Relaxed structures from a DFT study of these cases:
- cleavage on the (111) plane of PtAl2 (Fm-3m); fluorite-type structure
- the (111) surface of PtAl2 (Fm-3m); fluorite-type structure, cut between atomic planes 1.70 Å apart, with Al outermost on both sides

They can include metastable forms, forms that only their symmetry keeps from distorting, and reference structures, such as a clean host or a free molecule. Many lattices were held, and may come from another functional. Learned potentials proposed many of the starting structures, and made any amorphous part.

A slab (10 Al and 5 Pt atoms), relaxed in r2SCAN with the first 3 atoms held:
15
Lattice="4.1712 0 0 2.0856 3.6124 0 0 0 27.8" pbc="T T F"
Al 4.171 2.408 13.062
Pt 0 0 13.913
Al 2.086 1.204 14.764
Al 0.003 0.002 6.52
Pt 2.09 1.207 7.135
Al 4.175 2.41 7.946
Al 2.089 1.206 9.653
Pt 4.175 2.411 10.481
Al 0.003 0.001 11.384
Al 6.252 3.61 16.442
Pt 2.08 1.201 17.346
Al 4.166 2.405 18.172
Al 2.072 1.196 19.879
Pt 4.156 2.4 20.692
Al 6.242 3.604 21.304
